Relaxed surfaces of CrNCl (Pmmn)

Miller indices refer to the conventional cell with roughly a = 3.1 Å, b = 3.9 Å, c = 7.7 Å. A slab's termination, or an adsorbate's site, needn't be the most stable one. Unless it was free, the lattice is the bulk crystal's, which may come from another functional.

A (001) slab (4 Cl, 4 Cr and 4 N atoms, net moment 8 μB), relaxed in r2SCAN+rVV10:
12
Lattice="3.178 0 0 0 3.8836 0 0 0 26.8114" pbc="T T F"
Cl 2.383 0.971 7.138
Cr 0.794 0.971 8.906
N 0.794 2.913 9.278
N 2.383 0.971 9.965
Cr 2.383 2.913 10.335
Cl 0.794 2.913 12.101
Cl 2.383 0.971 14.711
Cr 0.794 0.971 16.477
N 0.794 2.913 16.846
N 2.383 0.971 17.533
Cr 2.383 2.913 17.905
Cl 0.794 2.913 19.673
